Relaxed crystal structures

Al2Ti3O9 (C2/c), relaxed in r2SCAN:
{"group": "C2/c", "cell": {"a": 16.586, "b": 4.92, "c": 6.997, "beta": 106.94}, "sites": [["Ti", "4a", 0, 0, 0], ["Al", "8f", 0.0734, 0.4953, 0.8965], ["Ti", "8f", 0.216, 0.0081, 0.5731], ["O", "4e", 0, 0.7944, 0.75], ["O", "8f", 0.0464, 0.3445, 0.6284], ["O", "8f", 0.1066, 0.8379, 0.5131], ["O", "8f", 0.1728, 0.3339, 0.4285], ["O", "8f", 0.2252, 0.8278, 0.3183]]}

Al2Ti2GeO9 (C2/c), relaxed in r2SCAN:
{"group": "C2/c", "cell": {"a": 16.513, "b": 4.87, "c": 6.947, "beta": 106.43}, "sites": [["Ge", "4a", 0, 0, 0], ["Al", "8f", 0.0728, 0.4936, 0.895], ["Ti", "8f", 0.2143, 0.009, 0.572], ["O", "4e", 0, 0.7995, 0.75], ["O", "8f", 0.0455, 0.3387, 0.6247], ["O", "8f", 0.1035, 0.843, 0.5138], ["O", "8f", 0.1727, 0.3362, 0.4279], ["O", "8f", 0.2251, 0.8269, 0.3191]]}

Al2Ti2GeO9 (R-3c), relaxed in r2SCAN:
{"group": "R-3c", "cell": {"a": 4.837, "c": 38.489}, "sites": [["Ge", "6b", 0, 0, 0], ["Al", "12c", 0, 0, 0.1076], ["Ti", "12c", 0, 0, 0.2127], ["O", "18e", 0.3146, 0, 0.25], ["O", "36f", 0.3137, 0.9776, 0.0283]]}

Al2Ti2GeO9 (C2/c), relaxed in r2SCAN:
{"group": "C2/c", "cell": {"a": 21.975, "b": 4.672, "c": 5.239, "beta": 99.73}, "sites": [["Ge", "4c", 0.25, 0.25, 0], ["Ti", "8f", 0.361, 0.2465, 0.756], ["Al", "8f", 0.4682, 0.2486, 0.5113], ["O", "8f", 0.2804, 0.0682, 0.7217], ["O", "8f", 0.3285, 0.5785, 0.5543], ["O", "8f", 0.3915, 0.0879, 0.4778], ["O", "8f", 0.4494, 0.59, 0.3416], ["O", "4e", 0.5, 0.0564, 0.25]]}

Al2HfTi2O9 (R-3c), relaxed in r2SCAN:
{"group": "R-3c", "cell": {"a": 4.901, "c": 40.645}, "sites": [["Hf", "6b", 0, 0, 0], ["Al", "12c", 0, 0, 0.1067], ["Ti", "12c", 0, 0, 0.2153], ["O", "18e", 0.3177, 0, 0.25], ["O", "36f", 0.3332, 0.9797, 0.0306]]}

CaTi2Ge2O9 (R-3c), relaxed in PBEsol:
{"group": "R-3c", "cell": {"a": 5.014, "c": 43.189}, "sites": [["Ca", "6b", 0, 0, 0], ["Ge", "12c", 0, 0, 0.1074], ["Ti", "12c", 0, 0, 0.2162], ["O", "18e", 0.323, 0, 0.25], ["O", "36f", 0.3566, 0.9802, 0.0339]]}

BeTi4O9 (C2/c), relaxed in r2SCAN:
{"group": "C2/c", "cell": {"a": 16.602, "b": 4.908, "c": 7.181, "beta": 104.53}, "sites": [["Be", "4e", 0, 0.5066, 0.75], ["Ti", "8f", 0.1066, 0.0106, 0.8107], ["Ti", "8f", 0.1766, 0.4961, 0.6501], ["O", "4e", 0, 0.8263, 0.75], ["O", "8f", 0.0667, 0.339, 0.6794], ["O", "8f", 0.1178, 0.8317, 0.5538], ["O", "8f", 0.1643, 0.3294, 0.4141], ["O", "8f", 0.2172, 0.834, 0.2974]]}

Al2Ti2SiO9 (C2/c), relaxed in r2SCAN:
{"group": "C2/c", "cell": {"a": 16.456, "b": 4.757, "c": 6.86, "beta": 105.67}, "sites": [["Si", "4a", 0, 0, 0], ["Al", "8f", 0.0719, 0.4936, 0.8918], ["Ti", "8f", 0.2102, 0.0078, 0.5694], ["O", "4e", 0, 0.8102, 0.75], ["O", "8f", 0.044, 0.3247, 0.6198], ["O", "8f", 0.0982, 0.8518, 0.5139], ["O", "8f", 0.1725, 0.339, 0.425], ["O", "8f", 0.2238, 0.8261, 0.3196]]}

MgTi2Ge2O9 (C2/c), relaxed in r2SCAN:
{"group": "C2/c", "cell": {"a": 16.986, "b": 4.917, "c": 6.932, "beta": 107.16}, "sites": [["Mg", "4a", 0, 0, 0], ["Ti", "8f", 0.0778, 0.5031, 0.9001], ["Ge", "8f", 0.216, 0.9949, 0.5698], ["O", "4e", 0, 0.7824, 0.75], ["O", "8f", 0.0491, 0.3475, 0.6317], ["O", "8f", 0.1144, 0.838, 0.5209], ["O", "8f", 0.1789, 0.325, 0.4308], ["O", "8f", 0.2249, 0.8269, 0.3195]]}

Al2Ti2GeO9 (C2/c), relaxed in HSEsol:
{"group": "C2/c", "cell": {"a": 16.372, "b": 4.828, "c": 6.882, "beta": 106.29}, "sites": [["Ge", "4a", 0, 0, 0], ["Al", "8f", 0.073, 0.4939, 0.8944], ["Ti", "8f", 0.2144, 0.0079, 0.5717], ["O", "4e", 0, 0.8013, 0.75], ["O", "8f", 0.0454, 0.3376, 0.6243], ["O", "8f", 0.1035, 0.8439, 0.514], ["O", "8f", 0.1733, 0.3353, 0.428], ["O", "8f", 0.2251, 0.827, 0.3198]]}
